Relaxed crystal structures

Tb2Se2S (Immm), relaxed in r2SCAN+rVV10:
{"group": "Immm", "cell": {"a": 3.988, "b": 5.674, "c": 12.274}, "sites": [["Tb", "4i", 0, 0, 0.1566], ["Se", "4j", 0.5, 0, 0.3219], ["S", "2b", 0, 0.5, 0.5]]}

B2SeS (P2/m), relaxed in r2SCAN+rVV10:
{"group": "P2/m", "cell": {"a": 5.456, "b": 3.153, "c": 7.186, "beta": 103.9}, "sites": [["B", "2m", 0.045, 0, 0.1208], ["B", "2n", 0.5309, 0.5, 0.1208], ["Se", "2m", 0.7466, 0, 0.2584], ["S", "2n", 0.243, 0.5, 0.2351]]}

B2SeS (P2/m), relaxed in r2SCAN+rVV10:
{"group": "P2/m", "cell": {"a": 5.457, "b": 3.154, "c": 7.069, "beta": 91.52}, "sites": [["B", "2m", 0.0109, 0, 0.1191], ["B", "2n", 0.4968, 0.5, 0.1193], ["Se", "2m", 0.6739, 0, 0.2552], ["S", "2n", 0.1763, 0.5, 0.232]]}

B2SeS (R-3m), relaxed in r2SCAN+rVV10:
{"group": "R-3m", "cell": {"a": 3.157, "c": 41.681}, "sites": [["B", "6c", 0, 0, 0.7325], ["B", "6c", 0, 0, 0.773], ["Se", "6c", 0, 0, 0.3766], ["S", "6c", 0, 0, 0.1259]]}

B2SeS (Pmn21), relaxed in r2SCAN+rVV10:
{"group": "Pmn2_1", "cell": {"a": 3.169, "b": 5.226, "c": 6.805}, "sites": [["B", "2a", 0, 0.7795, 0.1197], ["B", "2a", 0, 0.686, 0.8762], ["S", "2a", 0, 0.518, 0.3249], ["Se", "2a", 0, 0.9791, 0.6531]]}

B2SeS (R-3m), relaxed in r2SCAN:
{"group": "R-3m", "cell": {"a": 3.162, "c": 43.761}, "sites": [["B", "6c", 0, 0, 0.0193], ["B", "6c", 0, 0, 0.5192], ["S", "6c", 0, 0, 0.3712], ["Se", "6c", 0, 0, 0.8741]]}
